Relaxed structures: I-42d SiO2(100) on Fm-3m Cs2PtCl6(110)

2 cells of SiO2(100) on 1 of Cs2PtCl6(110), with [001] along [1-10]; the film is strained by +3.9% and −1.6% in the plane and +1.0% along its normal. The learned potential PET-MAD placed the film on the substrate, for up to three pairs of terminations. DFT then relaxed up to 6 Å on each side of the interface, with the rest of the substrate held and the rest of the film rigid, and the same atoms of each slab alone.

The interface (Cl36Cs12O64Pt6Si32), relaxed in r2SCAN+rVV10:
150
Lattice="7.1792 0 0 0 10.153 0 0 0 56" pbc="T T F"
Cl 1.934 5.071 6.944
Cl 5.24 5.074 6.939
Cs 0.004 2.634 8.602
Cl 3.589 2.735 8.583
Pt 3.588 5.075 8.583
Cl 3.586 7.416 8.579
Cs 0 7.516 8.607
Cl 5.246 5.074 10.25
Cl 1.934 5.073 10.254
Cl 1.645 10.152 10.499
Cl 5.535 10.151 10.499
Pt 0.001 0.001 12.167
Cl 0 2.339 12.166
Cs 3.59 2.548 12.179
Cs 3.593 7.604 12.176
Cl 0 7.816 12.169
Cl 1.654 0 13.824
Cl 5.526 0 13.824
Cl 1.936 5.077 14.106
Cl 5.243 5.077 14.106
Cs 0 2.538 15.759
Cl 3.59 2.738 15.759
Pt 3.59 5.077 15.759
Cl 3.59 7.415 15.759
Cs 0 7.615 15.759
Cl 1.936 5.077 17.413
Cl 5.243 5.077 17.413
Cl 1.654 0 17.695
Cl 5.526 0 17.695
Pt 0 0 19.349
Cl 0 2.339 19.349
Cs 3.59 2.538 19.349
Cs 3.59 7.615 19.349
Cl 0 7.814 19.349
Cl 1.654 0 21.003
Cl 5.526 0 21.003
Cl 1.936 5.077 21.285
Cl 5.243 5.077 21.285
Cl 3.598 2.727 22.933
Pt 3.587 5.066 22.936
Cs 0.034 2.531 22.962
Cl 3.59 7.405 22.96
Cs 0.02 7.612 22.963
Cl 1.891 5.052 24.552
Cl 5.232 5.059 24.596
Cl 5.617 0.019 24.748
Cl 1.696 10.089 25.282
Cl 7.015 2.29 26.646
Cl 6.912 7.771 26.588
Pt 6.931 10.112 26.611
Cs 3.463 2.705 26.652
Cs 3.382 7.346 26.715
Cl 4.991 10.111 27.847
Cl 1.097 9.976 28.669
O 4.348 3.212 29.237
O 3.897 7.797 29.409
O 6.253 6.485 29.977
O 6.373 1.565 30.117
Si 5.112 7.707 30.339
Si 7.009 0.144 30.396
Si 5.2 2.682 30.399
O 6.082 9.022 30.593
Si 6.719 5.364 30.955
O 6.131 3.938 31.114
O 0.885 0.256 31.601
O 4.462 2.042 31.718
O 0.859 5.622 31.778
O 4.759 7.164 31.879
O 2.611 3.736 32.495
O 2.678 8.778 32.503
Si 3.53 2.466 32.939
Si 1.761 10.047 32.907
Si 1.821 5.037 32.984
Si 3.639 7.573 32.967
O 2.617 1.193 33.353
O 2.785 6.255 33.385
O 4.415 2.945 34.215
O 0.871 4.594 34.205
O 0.825 9.641 34.168
O 4.419 8.104 34.27
O 6.259 1.246 34.986
O 6.242 6.309 34.965
Si 5.366 2.506 35.447
Si 7.13 5.043 35.447
Si 5.366 7.582 35.447
Si 7.13 10.12 35.447
O 6.245 3.777 35.928
O 6.245 8.853 35.928
O 0.868 0.46 36.677
O 4.448 2.012 36.677
O 0.868 5.537 36.677
O 4.448 7.088 36.677
O 2.66 3.776 37.436
O 2.66 8.852 37.436
Si 3.541 2.505 37.913
Si 1.777 5.044 37.914
Si 3.541 7.582 37.913
Si 1.777 10.12 37.914
O 2.656 1.238 38.394
O 2.656 6.315 38.394
O 4.457 2.998 39.143
O 0.859 4.55 39.143
O 4.457 8.075 39.143
O 0.859 9.626 39.143
O 6.25 1.238 39.902
O 6.25 6.314 39.902
Si 5.366 2.506 40.38
Si 7.13 5.043 40.379
Si 5.366 7.582 40.38
Si 7.13 10.12 40.379
O 6.245 3.777 40.86
O 6.245 8.853 40.86
O 0.868 0.46 41.609
O 4.448 2.012 41.609
O 0.868 5.537 41.609
O 4.448 7.088 41.609
O 2.66 3.776 42.368
O 2.66 8.852 42.368
Si 3.541 2.505 42.845
Si 1.777 5.044 42.846
Si 3.541 7.582 42.845
Si 1.777 10.12 42.846
O 2.656 1.238 43.326
O 2.656 6.315 43.326
O 4.445 2.98 44.101
O 0.853 4.557 44.077
O 4.445 8.056 44.101
O 0.853 9.634 44.077
O 6.293 1.271 44.9
O 6.293 6.348 44.9
Si 5.399 2.539 45.316
Si 7.178 5.066 45.35
Si 5.399 7.616 45.316
Si 7.178 10.142 45.35
O 6.24 3.818 45.804
O 6.24 8.895 45.804
O 0.984 0.453 46.532
O 0.984 5.529 46.532
O 4.448 2.008 46.558
O 4.448 7.085 46.558
Si 3.177 2.313 47.439
O 2.695 3.791 47.406
Si 3.177 7.39 47.439
O 2.695 8.867 47.406
Si 1.55 4.945 47.98
Si 1.55 10.022 47.98
O 2.618 1.157 48.323
O 2.618 6.234 48.323
O 0.621 4.419 49.053
O 0.621 9.495 49.053
